Relaxed structures: P-3m1 CaZn2P2(0001) on P63mc CdS(10-10)

2 cells of CaZn2P2(0001) on 1 of CdS(10-10), with [11-20] along [1-210]; the film is strained by +3.6% and −2.5% in the plane and −0.1% along its normal. The learned potential PET-MAD placed the film on the substrate, for up to three pairs of terminations. DFT then relaxed up to 6 Å on each side of the interface, with the rest of the substrate held and the rest of the film rigid, and the same atoms of each slab alone.

The interface (8 Ca, 12 Cd, 16 P, 12 S and 16 Zn atoms), relaxed in r2SCAN+rVV10:
64
Lattice="4.1492 0 0 0 6.7608 0 0 0 60.48" pbc="T T F"
S 2.075 4.019 6.998
Cd 2.078 6.305 7.75
Cd 0 3.365 8.238
S 0.002 0.775 8.386
S 0 4.176 10.703
Cd 0 6.713 10.806
S 2.075 0.842 11.93
Cd 2.075 3.383 11.93
Cd 2.075 0.003 14.325
S 2.075 4.223 14.325
S 0 0.842 15.523
Cd 0 3.383 15.523
Cd 0 0.003 17.919
S 0 4.223 17.919
S 2.075 0.842 19.117
Cd 2.075 3.383 19.117
Cd 2.075 0.003 21.512
S 2.075 4.223 21.512
S 0 0.861 22.658
Cd 0 3.396 22.718
Cd 0.004 0.044 25.053
S 0.004 4.255 25.12
S 2.079 0.915 26.165
Cd 2.078 3.481 26.374
Zn 2.08 0.166 28.376
Zn 0.006 3.356 28.73
P 2.08 4.539 28.846
P 0.006 1.127 29.236
Ca 2.081 2.221 30.945
Ca 0.006 5.666 30.904
P 0.006 3.375 32.697
P 2.081 6.734 32.702
Zn 0.006 1.075 33.4
Zn 2.081 4.455 33.4
Zn 2.085 0.004 35.207
Zn 0.01 3.385 35.207
P 0.008 1.102 35.91
P 2.083 4.483 35.91
Ca 2.083 2.229 37.695
Ca 0.008 5.609 37.695
P 0.008 3.358 39.484
P 2.082 6.739 39.484
Zn 0.006 1.075 40.186
Zn 2.081 4.455 40.186
Zn 2.085 0.004 41.992
Zn 0.01 3.385 41.992
P 0.008 1.102 42.696
P 2.083 4.483 42.696
Ca 2.083 2.229 44.481
Ca 0.008 5.609 44.481
P 0.008 3.358 46.269
P 2.082 6.739 46.269
Zn 0.006 1.075 46.971
Zn 2.081 4.455 46.971
Zn 2.085 0.004 48.777
Zn 0.01 3.385 48.777
P 0.008 1.093 49.472
P 2.083 4.474 49.472
Ca 2.083 2.2 51.238
Ca 0.008 5.58 51.238
P 0.006 3.35 53.151
P 2.081 6.73 53.151
Zn 0.006 1.058 53.501
Zn 2.081 4.438 53.501

The strained slab of P-3m1 CaZn2P2(0001) alone (8 Ca, 16 P and 16 Zn atoms), relaxed in r2SCAN+rVV10:
40
Lattice="4.1492 0 0 0 6.7608 0 0 0 38.4" pbc="T T F"
Zn 2.082 0.019 6.776
Zn 0.007 3.4 6.776
P 0.008 1.11 7.12
P 2.083 4.49 7.12
Ca 2.083 2.26 9.028
Ca 0.008 5.64 9.028
P 0.008 3.369 10.811
P 2.083 6.75 10.811
Zn 0.008 1.08 11.512
Zn 2.083 4.46 11.512
Zn 2.087 0.009 13.318
Zn 0.012 3.39 13.318
P 0.01 1.107 14.022
P 2.084 4.488 14.022
Ca 2.084 2.234 15.807
Ca 0.01 5.614 15.807
P 0.009 3.363 17.595
P 2.084 6.744 17.595
Zn 0.008 1.08 18.297
Zn 2.083 4.46 18.297
Zn 2.087 0.009 20.104
Zn 0.012 3.39 20.104
P 0.01 1.107 20.807
P 2.084 4.488 20.807
Ca 2.084 2.234 22.592
Ca 0.01 5.614 22.592
P 0.009 3.363 24.381
P 2.084 6.744 24.381
Zn 0.008 1.08 25.083
Zn 2.083 4.46 25.083
Zn 2.087 0.009 26.889
Zn 0.012 3.39 26.889
P 0.01 1.098 27.583
P 2.085 4.479 27.583
Ca 2.085 2.205 29.349
Ca 0.01 5.585 29.349
P 0.008 3.355 31.263
P 2.083 6.735 31.263
Zn 0.008 1.062 31.612
Zn 2.083 4.443 31.612
